Relaxed structures from a DFT study of interstitial O near the interface of HfO2/SiO2 on Si(001)

They can include metastable forms and reference structures, such as a clean host or a free molecule. Learned potentials proposed many of the starting structures, and made any amorphous part.

A periodic cell (H4Hf33O131Si122), relaxed in r2SCAN:
290
Lattice="10.8885 0 0 0 10.8885 0 1.0762 -0.3654 37.9438" pbc="T T T"
O 2.859 2.743 0.129
O 8.323 8.126 0.181
Si 9.469 9.279 0.245
Si 4.041 3.866 0.27
Si 1.598 1.746 0.406
Si 2.012 7.06 0.36
Si 4.11 9.4 0.404
Si 7.207 6.983 0.481
Si 7.519 1.81 0.552
Si 9.19 3.593 0.59
Si 0.25 8.161 1.527
Si 2.834 0.065 1.601
Si 5.683 2.794 1.638
Si 8.494 0.033 1.7
Si 3.038 5.477 1.706
Si 5.641 8.209 1.729
Si 0.109 2.78 1.842
Si 8.316 5.399 1.783
Si 4.279 1.393 2.964
Si 9.792 6.81 2.985
Si 1.536 9.545 2.987
Si 7.042 9.589 3.034
Si 6.934 4.118 3.146
Si 1.569 4.174 3.059
Si 4.35 6.819 3.117
Si 9.791 1.31 3.183
Si 5.638 0.043 4.374
Si 8.356 2.722 4.431
Si 2.938 2.755 4.367
Si 0.222 5.507 4.431
Si 2.92 8.205 4.376
Si 8.412 8.183 4.359
Si 0.265 -0.035 4.484
Si 5.654 5.483 4.524
Si 1.615 1.39 5.781
Si 6.988 1.381 5.776
Si 4.259 4.099 5.795
Si 9.74 4.109 5.767
Si 1.575 6.863 5.775
Si 7.066 6.854 5.796
Si 9.742 9.516 5.788
Si 4.293 9.56 5.755
Si 8.37 0.016 7.109
Si 0.221 2.747 7.126
Si 5.645 2.749 7.135
Si 2.917 5.49 7.129
Si 5.67 8.209 7.132
Si 2.96 0.036 7.155
Si 8.4 5.468 7.159
Si 0.213 8.178 7.159
Si 4.321 1.399 8.523
Si 9.725 1.38 8.474
Si 1.567 4.136 8.489
Si 7.007 4.102 8.499
Si 4.301 6.828 8.489
Si 9.751 6.827 8.536
Si 1.578 9.547 8.498
Si 7.035 9.567 8.501
Si 11.064 -0.001 9.831
Si 2.958 2.804 9.836
Si 5.703 0.047 9.87
Si 8.36 2.729 9.854
Si 5.652 5.466 9.863
Si 11.105 5.464 9.888
Si 2.96 8.199 9.858
Si 8.374 8.198 9.878
Si 1.566 1.402 11.08
Si 9.695 4.105 11.207
Si 1.594 6.842 11.224
Si 6.994 6.838 11.224
Si 4.362 9.557 11.2
Si 7.037 1.383 11.29
Si 4.316 4.126 11.276
Si 9.713 9.557 11.271
Si 2.976 0.108 12.406
Si 11.074 2.678 12.452
Si 2.965 5.532 12.62
Si 8.343 5.485 12.58
Si 5.689 8.206 12.637
Si 11.12 8.198 12.586
Si 8.342 -0.012 12.703
Si 5.679 2.752 12.659
Si 1.539 4.056 13.746
Si 1.673 9.641 13.757
Si 4.29 1.33 13.937
Si 9.789 1.354 13.949
Si 9.743 6.835 13.935
Si 7.004 4.15 14.031
Si 4.257 6.945 14.053
Si 7.013 9.509 14.161
Si 2.656 2.538 15.099
Si 10.914 5.184 15.087
Si 0.572 0.224 15.183
Si 8.693 2.981 15.202
Si 3.28 8.795 15.228
Si 5.102 10.419 15.25
Si 5.859 5.807 15.322
Si 8.262 7.879 15.461
O 1.589 1.421 15.647
O 9.806 4.097 15.685
O 7.078 6.801 15.754
H 0.817 5.818 16.163
O 3.132 3.334 16.439
O 8.058 2.155 16.476
O 11.207 10.275 16.575
H 5.373 -0.034 16.651
O 2.485 8.658 16.69
O 5.151 5.488 16.756
O 8.929 8.129 16.952
Si 1.298 9.395 17.544
O 5.943 3.2 17.689
Si 7.406 2.565 17.889
Si 2.651 3.428 17.982
O 10.076 5.961 17.993
O 1.198 4.12 18.088
Si 5.244 4.603 18.089
Si 9.798 7.549 18.203
O 11.229 8.304 18.261
O 9.705 3.299 18.428
O 8.319 3.796 18.534
O 2.72 1.961 18.625
O 3.763 4.369 18.692
Si 10.681 4.628 18.684
O 2.016 10.306 18.672
O 7.245 1.327 18.875
O 6.144 5.307 19.232
Si 2.101 0.787 19.536
O 9.001 7.746 19.629
O 0.593 1.276 19.895
O 6.676 9.971 20.008
Si 7.488 0.486 20.224
O 10.787 4.893 20.257
O 9.109 0.326 20.353
Si 6.413 5.118 20.814
O 2.956 0.584 20.885
Si 10.374 1.057 21.023
Si 9.204 7.995 21.222
O 7.837 4.544 21.28
O 5.264 4.134 21.431
O 6.344 6.632 21.427
Hf 5.977 8.749 21.354
O 7.051 1.171 21.613
O 10.357 8.986 21.559
O 3.236 5.752 21.672
Hf 9.773 4.487 21.847
O 10.046 2.449 21.867
O 4.101 8.231 21.874
O 9.366 6.598 22.09
O 7.854 8.527 22.066
O 2.841 3.139 22.183
Si 3.878 4.362 22.198
O 1.512 7.683 22.167
O 10.986 0.29 22.324
Si 2.981 7.178 22.376
O 5.357 10.277 22.579
Hf 3.155 1.03 22.798
Hf 0.668 9.242 23.122
O 11.317 4.827 23.164
Hf 7.592 6.597 23.283
O 2.557 9.956 23.29
Hf 6.57 0.837 23.519
O 4.909 1.963 23.582
O 1.582 1.802 23.73
O 6.469 4.999 23.826
Hf 10.427 1.538 23.946
O 3.84 4.6 23.856
O 8.4 1.97 23.976
O 8.879 4.849 23.951
O 3.329 7.209 24.05
O 5.87 7.606 23.966
Hf 4.419 9.192 24.122
Hf 1.85 3.816 24.19
Hf 10.426 6.037 24.74
O 11.443 7.835 24.666
O 10.629 10.603 24.728
O 8.694 7.42 24.771
O 6.213 10.138 24.883
O 3.714 0.335 25.046
Hf 7.506 3.596 24.997
Hf 5.042 5.933 24.976
O 10.997 3.067 25.258
O 6.586 1.662 25.536
O 1.372 5.479 25.483
Hf 4.549 2.2 25.72
O 2.719 3.001 25.905
O 5.59 4.009 25.927
Hf 2.15 7.316 26.009
O 3.715 8.771 26.03
O 6.673 6.289 26.324
O 3.757 6.021 26.501
O 8.599 9.762 26.506
O 9.778 5.999 26.609
Hf 6.819 -0.246 26.745
O 1.448 0.773 26.845
Hf 8.286 7.582 26.772
Hf 10.516 10.418 26.785
O 7.991 3.759 26.892
O 1.277 9.121 26.865
Hf 3.015 10.475 26.9
O 9.915 1.45 27.03
Hf 0.93 2.712 27.161
O 4.688 0.887 27.345
O 6.489 8.823 27.555
Hf 6.498 4.913 27.879
O 9.966 7.947 28.015
O 1.946 6.909 28.07
O 7.258 1.132 28.183
O 10.379 3.915 28.198
O 2.23 3.795 28.316
Hf 8.866 2.496 28.37
O 4.897 3.665 28.446
Hf 3.374 5.473 28.488
O 8.011 6.174 28.538
Hf 9.943 5.857 28.749
O 5.217 6.389 28.845
O 2.766 9.725 28.86
O 10.612 10.336 28.868
Hf 0.827 8.512 28.972
Hf 5.591 1.876 29.201
O 0.918 1.869 29.341
O 7.29 3.471 29.395
Hf 5.758 8.329 29.384
O 5.402 10.492 29.661
O 3.719 1.51 29.89
O 11.061 6.938 30.108
Hf 2.349 2.974 30.197
O 9.27 1.883 30.265
O 2.901 5.113 30.376
O 7.373 8.207 30.364
Hf 3.597 10.367 30.516
Hf 10.891 0.493 30.579
O 9.529 4.67 30.735
O 4.397 8.475 30.883
O 0.915 9.365 30.879
O 5.843 2.505 31.232
Hf 7.919 3.248 31.387
O 1.935 0.863 31.6
O 1.047 3.693 31.648
Si 7.704 8.408 31.933
Si 10.569 4.509 31.953
O 3.494 3.383 32.068
O 7.065 4.931 32.071
Hf 11.158 7.871 32.133
O 9.165 7.846 32.194
O 9.874 0.096 32.271
O 2.388 7.215 32.251
O 7.455 9.955 32.308
Si 4.824 2.6 32.508
Hf 2.507 5.188 32.455
O 7.802 1.711 32.621
O 11.228 5.819 32.617
O 3.199 9.84 32.693
O 6.494 7.593 32.751
Si 8.401 0.251 32.916
O 4.251 1.117 32.877
O 4.717 5.947 32.94
Si 2.736 0.478 32.988
Hf 4.049 7.956 32.95
O 9.752 3.598 33.059
Si 6.368 5.941 33.088
O 5.435 3.316 33.84
O 11.189 8.724 33.922
O 1.917 0.783 34.311
O 2.43 5.206 34.418
O 8.255 0.072 34.54
O 7.178 5.839 34.502
Si 9.974 3.445 34.72
O 3.406 7.625 34.808
O 11.499 2.889 35.061
O 8.778 2.518 35.249
O 9.249 7.473 35.233
O 3.479 2.544 35.321
O 9.63 4.92 35.274
Si 1.948 1.962 35.435
Si 5.106 2.802 35.369
Si 2.434 6.461 35.435
Si 10.747 8.145 35.354
O 6.191 1.574 35.519
Si 8.477 6.066 35.465
Si 7.804 1.248 35.553
O 11.814 6.987 35.724
O 5.435 3.814 36.608
O 10.802 9.233 36.591
O 1.857 1.278 36.903
O 2.866 5.899 36.9
O 7.859 6.003 36.967
O 8.155 0.79 37.053
H 5.835 9.608 37.138
H 10.754 3.652 37.205
O 4.105 7.899 37.868

A periodic cell (H4Hf33O131Si122), relaxed in r2SCAN:
290
Lattice="10.8885 0 0 0 10.8885 0 1.0762 -0.3654 37.9438" pbc="T T T"
O 2.871 2.758 0.125
O 8.336 8.138 0.177
Si 9.481 9.293 0.239
Si 4.053 3.882 0.263
Si 1.611 1.759 0.406
Si 2.026 7.076 0.358
Si 4.125 9.414 0.395
Si 7.22 6.995 0.48
Si 7.534 1.825 0.55
Si 9.207 3.609 0.583
Si 0.267 8.181 1.522
Si 2.853 0.081 1.596
Si 5.7 2.815 1.633
Si 8.513 0.051 1.696
Si 3.058 5.495 1.701
Si 5.658 8.228 1.725
Si 0.126 2.801 1.839
Si 8.336 5.416 1.78
Si 4.299 1.412 2.958
Si 9.812 6.83 2.98
Si 1.556 9.564 2.982
Si 7.061 9.608 3.028
Si 6.954 4.137 3.142
Si 1.589 4.194 3.054
Si 4.37 6.838 3.112
Si 9.81 1.329 3.178
Si 5.66 0.066 4.368
Si 8.378 2.743 4.426
Si 2.96 2.777 4.36
Si 0.246 5.53 4.425
Si 2.941 8.227 4.371
Si 8.434 8.206 4.353
Si 0.288 -0.012 4.478
Si 5.677 5.506 4.519
Si 4.316 9.583 5.749
Si 1.638 1.413 5.774
Si 7.011 1.403 5.771
Si 4.283 4.122 5.789
Si 9.765 4.132 5.76
Si 1.599 6.886 5.771
Si 7.09 6.877 5.791
Si 9.766 9.54 5.781
Si 8.396 0.041 7.103
Si 2.985 0.063 7.147
Si 0.249 2.773 7.12
Si 5.671 2.774 7.129
Si 2.946 5.516 7.123
Si 5.696 8.235 7.125
Si 8.429 5.495 7.151
Si 0.238 8.204 7.152
Si 4.346 1.425 8.516
Si 9.752 1.409 8.467
Si 7.037 4.129 8.489
Si 1.597 4.162 8.482
Si 4.33 6.855 8.483
Si 9.778 6.855 8.53
Si 1.604 9.574 8.488
Si 7.062 9.592 8.495
Si 11.092 0.026 9.82
Si 2.989 2.834 9.832
Si 8.389 2.761 9.848
Si 2.991 8.232 9.849
Si 5.732 0.075 9.861
Si 5.689 5.494 9.855
Si 11.14 5.497 9.877
Si 8.4 8.224 9.875
Si 1.596 1.427 11.068
Si 9.729 4.143 11.193
Si 1.629 6.875 11.214
Si 7.023 6.864 11.228
Si 4.395 9.587 11.195
Si 7.064 1.414 11.28
Si 4.359 4.156 11.268
Si 9.739 9.588 11.261
Si 3.014 0.145 12.397
Si 11.102 2.71 12.431
Si 8.386 5.518 12.58
Si 3.017 5.574 12.602
Si 5.714 8.234 12.64
Si 11.151 8.232 12.571
Si 8.362 0.017 12.691
Si 5.72 2.783 12.66
Si 1.592 4.089 13.697
Si 1.704 9.675 13.734
Si 4.324 1.365 13.939
Si 9.8 1.399 13.922
Si 9.781 6.88 13.936
Si 7.056 4.179 14.034
Si 4.291 6.974 14.071
Si 7.035 9.544 14.16
Si 10.986 5.221 15.036
Si 0.593 0.281 15.124
Si 2.687 2.587 15.082
Si 8.743 3.017 15.225
Si 3.281 8.823 15.234
Si 5.923 5.835 15.317
Si 5.116 10.445 15.255
Si 8.301 7.933 15.469
O 1.606 1.474 15.597
O 9.895 4.119 15.632
O 7.127 6.842 15.769
H 0.91 5.833 16.105
O 3.126 3.361 16.447
O 8.164 2.206 16.535
O 11.217 10.367 16.527
H 5.397 -0.002 16.652
O 5.239 5.445 16.739
O 2.438 8.689 16.676
O 8.964 8.224 16.956
Si 1.319 9.537 17.524
O 6.13 3.237 17.794
Si 7.508 2.424 17.991
Si 2.632 3.507 17.982
O 10.425 6.252 17.991
O 1.132 4.127 18.053
Si 5.319 4.602 18.099
O 9.178 4.196 18.198
Si 9.854 7.742 18.235
O 11.188 8.634 18.39
O 3.8 4.424 18.646
Si 10.669 4.801 18.641
O 2.138 10.458 18.563
O 2.706 2.094 18.725
O 7.119 1.114 18.818
O 8.695 3.057 18.979
O 6.171 5.342 19.254
Si 2.097 0.856 19.54
O 8.989 7.771 19.633
O 11.436 1.236 19.87
O 6.649 9.846 20.043
Si 7.44 0.374 20.218
O 10.756 4.795 20.231
O 9.07 0.277 20.338
Si 6.383 5.099 20.834
O 2.917 0.588 20.898
Si 10.337 1.012 21.011
Si 9.173 7.973 21.237
O 7.797 4.521 21.314
O 5.222 4.109 21.416
Hf 5.932 8.689 21.422
O 6.3 6.598 21.47
O 7.01 1.094 21.595
O 10.32 8.961 21.593
O 3.191 5.722 21.684
Hf 9.742 4.435 21.832
O 10.012 2.4 21.866
O 4.041 8.2 21.866
O 9.341 6.554 22.067
O 7.832 8.482 22.102
O 2.813 3.111 22.2
Si 3.847 4.337 22.205
O 1.461 7.641 22.198
O 10.963 0.261 22.316
Si 2.935 7.148 22.391
O 5.287 10.264 22.6
Hf 3.137 0.995 22.809
Hf 11.522 9.219 23.144
O 11.282 4.78 23.157
Hf 7.582 6.555 23.287
O 2.525 9.926 23.307
Hf 6.539 0.806 23.517
O 4.887 1.944 23.591
O 1.558 1.765 23.738
O 6.441 4.969 23.835
Hf 10.402 1.512 23.935
O 3.818 4.578 23.861
O 8.37 1.942 23.967
O 8.855 4.818 23.954
O 5.839 7.59 23.951
O 3.3 7.187 24.063
Hf 1.824 3.782 24.187
Hf 4.381 9.174 24.15
Hf 10.407 6.001 24.742
O 11.413 7.809 24.69
O 10.601 10.581 24.729
O 8.677 7.389 24.772
O 6.198 10.112 24.884
Hf 7.481 3.566 24.999
Hf 5.018 5.913 24.978
O 3.699 0.303 25.059
O 10.972 3.038 25.258
O 6.564 1.636 25.54
O 1.353 5.45 25.477
Hf 4.528 2.18 25.726
O 2.696 2.974 25.906
O 5.567 3.986 25.937
Hf 2.124 7.288 26.019
O 3.692 8.744 26.055
O 6.65 6.272 26.323
O 3.735 5.995 26.505
O 8.582 9.738 26.507
O 9.761 5.973 26.611
Hf 6.804 10.623 26.746
Hf 8.27 7.559 26.771
Hf 10.497 10.397 26.791
O 1.428 0.751 26.851
O 7.97 3.737 26.893
O 1.257 9.101 26.874
Hf 2.994 10.454 26.916
O 9.896 1.428 27.038
Hf 0.91 2.691 27.162
O 4.666 0.872 27.353
O 6.471 8.804 27.557
Hf 6.479 4.894 27.88
O 9.949 7.924 28.016
O 1.922 6.884 28.076
O 7.24 1.112 28.186
O 10.361 3.895 28.2
O 2.212 3.774 28.319
Hf 8.847 2.478 28.373
O 4.878 3.65 28.456
Hf 3.357 5.452 28.494
O 7.993 6.155 28.537
Hf 9.925 5.838 28.752
O 5.201 6.372 28.848
O 2.746 9.706 28.872
O 10.591 10.315 28.873
Hf 11.695 8.494 28.977
Hf 5.574 1.857 29.204
O 0.902 1.849 29.346
O 7.274 3.456 29.397
Hf 5.747 8.311 29.387
O 5.387 10.474 29.664
O 3.703 1.492 29.897
O 11.041 6.921 30.113
Hf 2.333 2.955 30.202
O 9.253 1.866 30.268
O 2.884 5.095 30.382
O 7.362 8.196 30.369
Hf 3.583 10.349 30.523
Hf 10.875 0.475 30.583
O 9.516 4.653 30.736
O 4.384 8.457 30.886
O 0.896 9.348 30.883
O 5.829 2.489 31.233
Hf 7.904 3.234 31.39
O 1.92 0.845 31.607
O 1.033 3.674 31.652
Si 7.692 8.396 31.938
Si 10.556 4.493 31.954
O 3.481 3.367 32.073
O 7.056 4.918 32.075
Hf 11.146 7.854 32.136
O 9.153 7.833 32.202
O 9.861 0.086 32.278
O 2.378 7.197 32.253
O 7.444 9.943 32.316
Si 4.812 2.585 32.51
Hf 2.494 5.171 32.462
O 7.787 1.699 32.626
O 11.217 5.802 32.62
O 3.188 9.825 32.696
O 6.482 7.581 32.754
Si 8.388 0.24 32.924
O 4.241 1.102 32.881
O 4.709 5.932 32.948
Si 2.725 0.463 32.994
Hf 4.04 7.94 32.951
O 9.739 3.585 33.061
Si 6.359 5.928 33.093
O 5.431 3.303 33.837
O 11.188 8.715 33.92
O 1.913 0.773 34.319
O 2.419 5.2 34.425
O 8.244 0.066 34.548
O 7.176 5.833 34.505
Si 9.968 3.439 34.721
O 3.398 7.621 34.809
O 11.494 2.881 35.06
O 9.248 7.471 35.233
O 3.476 2.543 35.32
O 8.771 2.514 35.252
O 9.627 4.916 35.273
Si 1.945 1.959 35.437
Si 5.103 2.799 35.369
Si 2.428 6.458 35.439
Si 10.745 8.143 35.354
O 6.185 1.57 35.528
Si 8.476 6.064 35.466
Si 7.798 1.245 35.559
O 11.809 6.985 35.733
O 5.438 3.822 36.597
O 10.806 9.241 36.583
O 1.862 1.283 36.909
O 2.87 5.906 36.904
O 7.865 6.009 36.971
O 8.157 0.793 37.06
H 5.85 9.62 37.128
H 10.773 3.67 37.2
O 4.121 7.912 37.86

A periodic cell (H4Hf33O131Si122, charge +1, net moment 1 μB), relaxed in r2SCAN:
290
Lattice="10.8885 0 0 0 10.8885 0 1.0762 -0.3654 37.9438" pbc="T T T"
O 2.856 2.732 0.153
O 8.321 8.114 0.207
Si 9.466 9.266 0.237
Si 4.037 3.854 0.262
Si 2.009 7.042 0.343
Si 1.591 1.733 0.393
Si 4.11 9.387 0.394
Si 7.517 1.797 0.537
Si 7.204 6.966 0.472
Si 9.19 3.579 0.581
Si 0.248 8.142 1.53
Si 2.83 0.049 1.599
Si 5.68 2.776 1.64
Si 8.486 0.019 1.7
Si 3.03 5.46 1.708
Si 5.636 8.193 1.729
Si 0.102 2.763 1.843
Si 8.313 5.379 1.785
Si 4.275 1.374 2.957
Si 9.789 6.79 2.979
Si 1.533 9.528 2.981
Si 7.038 9.569 3.027
Si 6.93 4.098 3.144
Si 1.565 4.153 3.053
Si 4.343 6.802 3.111
Si 9.784 1.292 3.179
Si 5.633 0.023 4.376
Si 2.933 2.732 4.37
Si 8.351 2.702 4.437
Si 0.215 5.483 4.434
Si 2.913 8.187 4.381
Si 8.406 8.161 4.361
Si 5.644 5.462 4.525
Si 0.258 10.831 4.484
Si 1.607 1.365 5.778
Si 6.983 1.355 5.775
Si 4.255 4.074 5.793
Si 9.734 4.086 5.768
Si 1.569 6.839 5.774
Si 7.058 6.83 5.793
Si 4.288 9.539 5.753
Si 9.737 9.492 5.785
Si 8.362 -0.013 7.117
Si 0.215 2.721 7.133
Si 5.642 2.724 7.141
Si 2.91 5.461 7.135
Si 5.662 8.183 7.137
Si 2.952 0.011 7.16
Si 8.391 5.443 7.164
Si 0.204 8.153 7.164
Si 4.316 1.373 8.519
Si 9.716 1.355 8.474
Si 1.558 4.108 8.493
Si 7.001 4.078 8.504
Si 4.296 6.797 8.488
Si 9.742 6.799 8.536
Si 1.568 9.522 8.498
Si 7.028 9.533 8.505
Si 11.053 -0.026 9.839
Si 2.955 2.776 9.841
Si 5.694 0.017 9.873
Si 8.357 2.705 9.867
Si 5.644 5.437 9.879
Si 11.093 5.436 9.898
Si 2.945 8.162 9.858
Si 8.363 8.158 9.892
Si 1.565 1.375 11.078
Si 9.69 4.081 11.224
Si 1.58 6.81 11.231
Si 6.991 6.793 11.246
Si 4.35 9.515 11.184
Si 7.028 1.357 11.285
Si 4.303 4.097 11.285
Si 9.704 9.522 11.269
Si 2.957 0.056 12.4
Si 11.093 2.664 12.467
Si 8.331 5.436 12.632
Si 2.948 5.502 12.639
Si 5.669 8.173 12.638
Si 11.102 8.16 12.6
Si 8.332 -0.043 12.694
Si 5.671 2.719 12.664
Si 1.531 4.045 13.799
Si 1.663 9.595 13.761
Si 4.276 1.279 13.904
Si 9.811 1.305 13.91
Si 9.734 6.811 13.968
Si 6.981 4.083 14.078
Si 4.237 6.921 14.058
Si 6.981 9.494 14.138
Si 2.67 2.486 15.097
Si 0.569 0.182 15.196
Si 8.718 2.895 15.197
Si 10.902 5.17 15.16
Si 5.832 5.78 15.342
Si 3.261 8.764 15.254
Si 5.083 10.397 15.254
Si 8.216 7.89 15.451
O 1.591 1.38 15.628
O 9.75 4.087 15.662
O 7.063 6.775 15.729
H 0.769 5.794 16.265
O 3.259 3.213 16.424
O 8.31 2.01 16.52
H 5.376 -0.035 16.642
O 11.195 10.241 16.582
O 2.463 8.63 16.707
O 5.115 5.514 16.788
O 8.815 8.242 16.941
O 6.455 3.455 17.462
Si 1.243 9.32 17.563
O 11.346 3.761 17.81
Si 7.74 2.599 17.919
O 9.709 5.974 17.921
Si 2.923 3.261 18.006
Si 5.496 4.597 18.059
Si 9.651 7.576 18.179
O 11.151 8.189 18.178
O 1.706 4.321 18.355
O 2.738 1.767 18.529
O 8.882 3.528 18.578
Si 10.12 4.563 18.614
O 4.161 3.991 18.724
O 1.905 10.187 18.753
O 7.214 1.49 18.94
O 6.283 5.37 19.23
Si 2.068 0.709 19.547
O 8.924 7.83 19.624
O 0.594 1.298 19.892
O 6.659 10.056 19.999
O 10.569 4.838 20.119
Si 7.478 0.564 20.239
O 9.101 0.39 20.326
Si 6.442 5.164 20.831
O 2.936 0.561 20.891
Si 10.373 1.088 21.025
Si 9.184 8.046 21.218
O 7.841 4.539 21.291
Hf 5.984 8.809 21.346
O 5.274 4.191 21.414
O 6.374 6.681 21.431
O 10.37 9.006 21.524
O 7.065 1.214 21.646
O 3.236 5.78 21.653
Hf 9.771 4.515 21.848
O 10.059 2.478 21.874
O 4.119 8.255 21.863
O 9.344 6.634 22.059
O 1.524 7.715 22.147
O 7.854 8.597 22.078
O 2.866 3.155 22.164
Si 3.886 4.394 22.182
O 10.965 0.306 22.321
Si 2.991 7.207 22.361
O 5.35 10.318 22.581
Hf 3.166 1.049 22.799
O 11.334 4.87 23.136
Hf 0.671 9.261 23.108
Hf 7.597 6.645 23.297
O 2.555 9.977 23.292
Hf 6.575 0.863 23.542
O 4.915 1.993 23.592
O 1.584 1.827 23.711
O 3.844 4.633 23.838
O 6.48 5.036 23.817
Hf 10.43 1.56 23.947
O 8.887 4.885 23.948
O 8.407 2.001 23.985
O 3.335 7.235 24.037
O 5.874 7.638 23.977
Hf 4.42 9.216 24.123
Hf 1.857 3.842 24.171
Hf 10.435 6.057 24.742
O 11.453 7.854 24.652
O 10.636 10.624 24.724
O 8.713 7.456 24.775
O 6.215 10.158 24.888
O 3.715 0.36 25.041
Hf 7.512 3.628 24.993
Hf 5.044 5.956 24.968
O 11.004 3.103 25.241
O 6.592 1.686 25.546
O 1.383 5.499 25.474
Hf 4.553 2.226 25.724
O 2.722 3.027 25.888
O 5.593 4.036 25.914
Hf 2.155 7.339 26
O 3.717 8.794 26.027
O 6.684 6.306 26.317
O 3.762 6.046 26.495
O 8.603 9.785 26.509
O 9.787 6.018 26.61
Hf 6.818 -0.231 26.752
O 1.453 0.8 26.839
Hf 8.291 7.605 26.775
Hf 10.519 10.444 26.777
O 7.995 3.778 26.89
O 1.276 9.141 26.859
Hf 3.015 10.497 26.895
O 9.921 1.478 27.016
Hf 0.932 2.739 27.145
O 4.692 0.9 27.343
O 6.498 8.831 27.555
Hf 6.501 4.932 27.872
O 9.965 7.962 28.021
O 1.944 6.926 28.063
O 7.265 1.146 28.186
O 10.384 3.933 28.196
O 2.237 3.807 28.307
Hf 8.87 2.514 28.365
O 4.902 3.672 28.428
Hf 3.371 5.491 28.476
O 8.013 6.188 28.537
Hf 9.944 5.874 28.747
O 5.217 6.4 28.84
O 2.765 9.74 28.855
O 10.615 10.355 28.861
Hf 0.827 8.53 28.965
Hf 5.594 1.892 29.192
O 0.918 1.886 29.339
O 7.291 3.486 29.392
Hf 5.763 8.338 29.38
O 5.403 10.496 29.651
O 3.724 1.522 29.889
O 11.065 6.954 30.109
Hf 2.352 2.985 30.187
O 9.269 1.898 30.263
O 2.902 5.127 30.368
O 7.375 8.212 30.365
Hf 3.6 10.376 30.507
Hf 10.893 0.508 30.571
O 9.529 4.68 30.738
O 4.399 8.483 30.883
O 0.916 9.379 30.874
O 5.847 2.513 31.23
Hf 7.921 3.258 31.379
O 1.938 0.874 31.597
O 1.051 3.706 31.643
Si 7.704 8.42 31.932
Si 10.572 4.519 31.951
O 3.498 3.396 32.062
O 7.068 4.94 32.071
Hf 11.157 7.882 32.12
O 2.388 7.228 32.25
O 9.166 7.862 32.202
O 9.876 0.107 32.266
O 7.453 9.969 32.301
Hf 2.509 5.2 32.439
Si 4.825 2.611 32.5
O 7.805 1.727 32.628
O 11.229 5.83 32.617
O 3.203 9.851 32.693
O 6.496 7.605 32.755
Si 8.403 0.262 32.906
O 4.251 1.133 32.886
O 4.718 5.957 32.935
Hf 4.05 7.968 32.942
Si 2.738 0.488 32.981
O 9.761 3.605 33.061
Si 6.367 5.952 33.081
O 5.433 3.326 33.839
O 11.195 8.725 33.923
O 1.918 0.789 34.307
O 2.427 5.204 34.409
O 8.26 0.075 34.534
O 7.176 5.845 34.501
Si 9.977 3.449 34.714
O 3.409 7.627 34.811
O 11.5 2.894 35.073
O 9.251 7.473 35.246
O 3.481 2.546 35.338
O 8.786 2.521 35.26
O 9.631 4.92 35.281
Si 10.752 8.14 35.345
Si 1.948 1.966 35.427
Si 5.107 2.802 35.358
Si 2.436 6.46 35.419
Si 7.807 1.251 35.539
O 6.194 1.579 35.519
Si 8.477 6.065 35.455
O 11.82 6.989 35.737
O 5.433 3.806 36.612
O 10.798 9.225 36.595
O 1.853 1.274 36.899
O 2.867 5.885 36.889
O 8.149 0.782 37.045
O 7.858 5.995 36.964
H 5.835 9.594 37.129
H 10.763 3.653 37.206
O 4.103 7.884 37.879
